Relaxed structures: Fm-3m Al(110) on Pmmn Cu3Al(021)

8 cells of Al(110) on 2 of Cu3Al(021), with [1-1-4] along [100]; the film is strained by +0.5% and −4.1% in the plane and +2.3% along its normal. The learned potential PET-MAD placed the film on the substrate, for up to three pairs of terminations. DFT then relaxed up to 6 Å on each side of the interface, with the rest of the substrate held and the rest of the film rigid, and the same atoms of each slab alone.

The interface (Al96Cu72), relaxed in r2SCAN+rVV10:
168
Lattice="-8.3503 0 0 -4.1751 -10.3395 0 0 0 38.4" pbc="T T F"
Cu -8.354 -6.96 6.823
Cu -4.179 -6.96 6.823
Cu -8.352 -4.379 6.833
Cu -4.176 -4.379 6.833
Al -8.354 -1.799 6.779
Al -4.178 -1.799 6.779
Cu -8.354 -9.569 6.857
Cu -4.178 -9.569 6.857
Al -10.441 -8.274 7.312
Al -6.266 -8.274 7.312
Cu -10.439 -5.674 7.417
Cu -6.264 -5.674 7.417
Cu -6.265 -3.101 7.401
Cu -2.09 -3.101 7.401
Cu -6.264 -0.514 7.403
Cu -2.089 -0.514 7.403
Al -8.351 -5.672 8.942
Al -4.176 -5.672 8.942
Cu -8.351 -8.268 8.976
Cu -4.176 -8.268 8.976
Cu -8.351 -3.087 8.983
Cu -4.176 -3.087 8.983
Cu -8.35 -0.511 8.973
Cu -4.175 -0.511 8.973
Cu -10.438 -9.541 9.633
Cu -6.263 -9.541 9.633
Cu -10.438 -6.986 9.628
Cu -6.263 -6.986 9.628
Cu -6.262 -4.378 9.647
Cu -2.087 -4.378 9.647
Al -6.263 -1.803 9.637
Al -2.087 -1.803 9.637
Al -8.35 -9.547 11.146
Al -4.175 -9.547 11.146
Cu -8.351 -6.968 11.136
Cu -4.176 -6.968 11.136
Cu -8.35 -4.387 11.137
Cu -4.175 -4.387 11.137
Cu -8.35 -1.802 11.152
Cu -4.175 -1.802 11.152
Cu -10.438 -8.241 11.834
Cu -6.263 -8.241 11.834
Al -10.438 -5.656 11.838
Al -6.263 -5.656 11.838
Cu -6.263 -3.067 11.841
Cu -2.088 -3.067 11.841
Cu -6.263 -0.497 11.845
Cu -2.088 -0.497 11.845
Cu -8.35 -8.294 13.333
Cu -4.175 -8.294 13.333
Cu -8.35 -5.724 13.336
Cu -4.175 -5.724 13.336
Al -8.35 -3.135 13.339
Al -4.175 -3.135 13.339
Cu -8.35 -0.55 13.344
Cu -4.175 -0.55 13.344
Al -10.445 -9.581 14.032
Cu -10.451 -6.978 14.039
Cu -2.082 -4.411 14.042
Cu -6.268 -1.835 14.045
Cu -2.077 -1.817 14.035
Al -6.262 -9.561 14.05
Cu -6.258 -6.974 14.059
Cu -6.266 -4.421 14.068
Cu -8.355 -9.592 15.542
Al -8.356 -6.985 15.52
Cu -8.336 -4.4 15.547
Cu -4.186 -4.438 15.531
Cu -4.173 -1.833 15.537
Cu -4.189 -9.588 15.585
Al -4.195 -7 15.574
Cu -8.336 -1.825 15.587
Cu -10.47 -8.275 16.202
Cu -10.453 -5.686 16.214
Al -2.061 -3.155 16.228
Cu -6.267 -0.528 16.21
Cu -2.082 -0.545 16.216
Cu -6.271 -8.281 16.29
Cu -6.268 -5.695 16.315
Al -6.268 -3.147 16.3
Cu -8.375 -8.281 17.705
Cu -8.35 -5.662 17.699
Cu -4.186 -3.151 17.677
Al -4.176 -0.538 17.747
Cu -4.237 -5.667 17.783
Al -8.355 -0.537 17.833
Cu -4.276 -8.293 17.918
Cu -8.275 -3.141 17.904
Cu -10.43 -9.486 18.312
Cu -6.34 -9.681 18.396
Al -10.538 -6.935 18.355
Cu -2.109 -1.94 18.359
Cu -6.189 -1.729 18.417
Cu -2.028 -4.452 18.492
Al -6.435 -7.015 18.566
Cu -6.142 -4.354 18.835
Al -3.692 -3.501 20.027
Al -8.911 -7.963 20.117
Al -4.377 -6.301 20.15
Al -8.264 -5.085 20.058
Al -5.23 -8.879 20.335
Al -7.378 -2.537 20.293
Al -2.425 -0.927 20.443
Al -6.073 -0.114 20.446
Al -10.464 -5.724 21.447
Al -6.811 -6.996 21.618
Al -5.825 -4.421 21.602
Al -9.569 -3.141 21.637
Al -11.407 -8.277 21.703
Al -7.893 -9.57 21.908
Al -4.733 -1.861 21.85
Al -8.406 -0.55 21.854
Al -4.464 -6.338 23.078
Al -8.166 -5.08 23.061
Al -3.427 -3.825 23.103
Al -10.233 -10.248 23.222
Al -5.508 -8.9 23.166
Al -9.191 -7.605 23.155
Al -7.112 -2.529 23.153
Al -2.394 -1.199 23.218
Al -6.832 -6.989 24.542
Al -5.788 -4.437 24.543
Al -9.433 -3.157 24.543
Al -7.875 -9.584 24.606
Al -11.535 -8.277 24.556
Al -10.492 -5.708 24.553
Al -4.743 -1.862 24.585
Al -8.4 -0.547 24.591
Al -10.225 -10.241 26.001
Al -5.528 -8.948 26.001
Al -9.181 -7.656 26.001
Al -4.484 -6.364 26.001
Al -8.137 -5.071 26.001
Al -3.44 -3.779 26.001
Al -7.093 -2.486 26.001
Al -2.396 -1.194 26.001
Al -7.877 -9.596 27.459
Al -11.53 -8.303 27.459
Al -6.833 -7.011 27.459
Al -10.487 -5.718 27.459
Al -5.789 -4.426 27.459
Al -9.443 -3.133 27.459
Al -4.746 -1.841 27.459
Al -8.399 -0.548 27.459
Al -10.224 -10.245 28.869
Al -5.527 -8.952 28.869
Al -9.181 -7.66 28.869
Al -4.484 -6.367 28.869
Al -8.137 -5.075 28.869
Al -3.44 -3.782 28.869
Al -7.093 -2.49 28.869
Al -2.396 -1.198 28.869
Al -7.878 -9.603 30.342
Al -11.531 -8.31 30.342
Al -6.834 -7.018 30.342
Al -10.488 -5.726 30.342
Al -5.79 -4.433 30.342
Al -9.444 -3.141 30.342
Al -4.747 -1.848 30.342
Al -8.4 -0.556 30.342
Al -10.229 -10.25 31.718
Al -5.531 -8.958 31.718
Al -9.185 -7.665 31.718
Al -4.488 -6.373 31.718
Al -8.141 -5.08 31.718
Al -3.444 -3.788 31.718
Al -7.097 -2.495 31.718
Al -2.4 -1.203 31.718

The strained slab of Fm-3m Al(110) alone (Al72), relaxed in r2SCAN+rVV10:
72
Lattice="-8.3503 0 0 -4.1751 -10.3395 0 0 0 25.6" pbc="T T F"
Al -10.228 -10.234 7.106
Al -5.532 -8.941 7.105
Al -9.184 -7.649 7.106
Al -4.488 -6.356 7.106
Al -8.141 -5.064 7.106
Al -3.445 -3.771 7.106
Al -7.097 -2.479 7.105
Al -2.401 -1.186 7.106
Al -7.88 -9.587 8.506
Al -11.533 -8.295 8.505
Al -6.836 -7.003 8.506
Al -10.489 -5.71 8.505
Al -5.792 -4.418 8.506
Al -9.445 -3.125 8.505
Al -4.749 -1.833 8.506
Al -8.402 -0.54 8.504
Al -10.228 -10.233 9.941
Al -5.531 -8.941 9.941
Al -9.184 -7.648 9.941
Al -4.487 -6.356 9.941
Al -8.141 -5.063 9.941
Al -3.443 -3.771 9.941
Al -7.097 -2.478 9.941
Al -2.4 -1.186 9.941
Al -7.879 -9.586 11.338
Al -11.532 -8.294 11.338
Al -6.835 -7.001 11.338
Al -10.489 -5.709 11.338
Al -5.792 -4.416 11.338
Al -9.445 -3.124 11.338
Al -4.748 -1.831 11.338
Al -8.401 -0.539 11.338
Al -10.227 -10.231 12.798
Al -5.53 -8.939 12.798
Al -9.184 -7.646 12.798
Al -4.487 -6.354 12.798
Al -8.14 -5.061 12.798
Al -3.443 -3.769 12.798
Al -7.096 -2.477 12.798
Al -2.399 -1.184 12.798
Al -7.88 -9.586 14.256
Al -11.533 -8.293 14.256
Al -6.836 -7.001 14.256
Al -10.489 -5.709 14.256
Al -5.792 -4.416 14.256
Al -9.445 -3.124 14.256
Al -4.748 -1.831 14.256
Al -8.402 -0.539 14.256
Al -10.227 -10.235 15.666
Al -5.53 -8.943 15.666
Al -9.183 -7.65 15.666
Al -4.486 -6.358 15.666
Al -8.139 -5.065 15.666
Al -3.442 -3.773 15.666
Al -7.096 -2.48 15.666
Al -2.399 -1.188 15.666
Al -7.881 -9.593 17.139
Al -11.534 -8.301 17.139
Al -6.837 -7.008 17.139
Al -10.49 -5.716 17.139
Al -5.793 -4.423 17.139
Al -9.446 -3.131 17.139
Al -4.749 -1.839 17.139
Al -8.403 -0.546 17.139
Al -10.231 -10.24 18.515
Al -5.534 -8.948 18.515
Al -9.187 -7.655 18.515
Al -4.49 -6.363 18.515
Al -8.144 -5.071 18.515
Al -3.447 -3.778 18.515
Al -7.1 -2.486 18.515
Al -2.403 -1.193 18.515
